Relaxed structures: Pnma LaYO3(100) on P31c Ge3N4(10-10)

1 cell of LaYO3(100) on 1 of Ge3N4(10-10), with [001] along [0001]; the film is strained by +1.2% and −3.3% in the plane and +0.9% along its normal. The learned potential PET-MAD placed the film on the substrate, for up to three pairs of terminations. DFT then relaxed up to 6 Å on each side of the interface, with the rest of the substrate held and the rest of the film rigid, and the same atoms of each slab alone.

The strained slab of Pnma LaYO3(100) alone (12 La, 36 O and 12 Y atoms), relaxed in r2SCAN+rVV10:
60
Lattice="5.9356 0 0 0 8.2073 0 0 0 30.24" pbc="T T F"
O 2.719 0.833 6.648
O 2.719 4.638 6.649
O 5.593 2.735 7.014
La 1.987 6.839 7.304
Y 4.723 0.794 7.511
Y 4.724 4.677 7.512
La 1.837 2.735 7.647
O 4.274 6.839 7.699
O 0.657 0.129 8.675
O 0.657 5.343 8.677
O 3.794 1.186 9.401
O 3.796 4.287 9.403
O 1.109 2.736 10.101
La 5.002 6.839 10.163
Y 1.894 0.697 10.506
Y 1.895 4.775 10.506
O 2.684 6.84 10.788
La 4.818 2.735 10.875
O 0.094 0.123 11.707
O 0.1 5.353 11.714
O 3.063 1.246 12.405
O 3.065 4.224 12.403
O 5.694 2.736 13.205
La 1.845 6.84 13.275
Y 4.89 0.683 13.588
Y 4.892 4.789 13.589
La 2.002 2.736 13.903
O 4.087 6.84 13.973
O 0.785 0.125 14.771
O 0.779 5.352 14.777
O 3.751 1.244 15.468
O 3.75 4.227 15.469
O 1.12 2.736 16.269
La 4.969 6.839 16.34
Y 1.924 0.684 16.651
Y 1.922 4.788 16.654
La 4.812 2.736 16.966
O 2.726 6.84 17.038
O 0.094 0.123 17.835
O 0.1 5.353 17.842
O 3.063 1.246 18.532
O 3.065 4.224 18.531
O 5.654 2.736 19.404
La 1.856 6.839 19.362
Y 4.864 0.673 19.738
Y 4.866 4.799 19.74
La 2.037 2.736 20.071
O 4.076 6.839 20.159
O 0.845 0.18 20.819
O 0.844 5.288 20.821
O 3.629 1.257 21.57
O 3.631 4.217 21.575
O 1.271 2.734 22.498
La 4.796 6.838 22.621
Y 1.75 0.578 22.715
Y 1.749 4.891 22.718
La 4.944 2.735 22.962
O 2.624 6.838 23.216
O 5.677 0.542 23.6
O 5.677 4.925 23.604
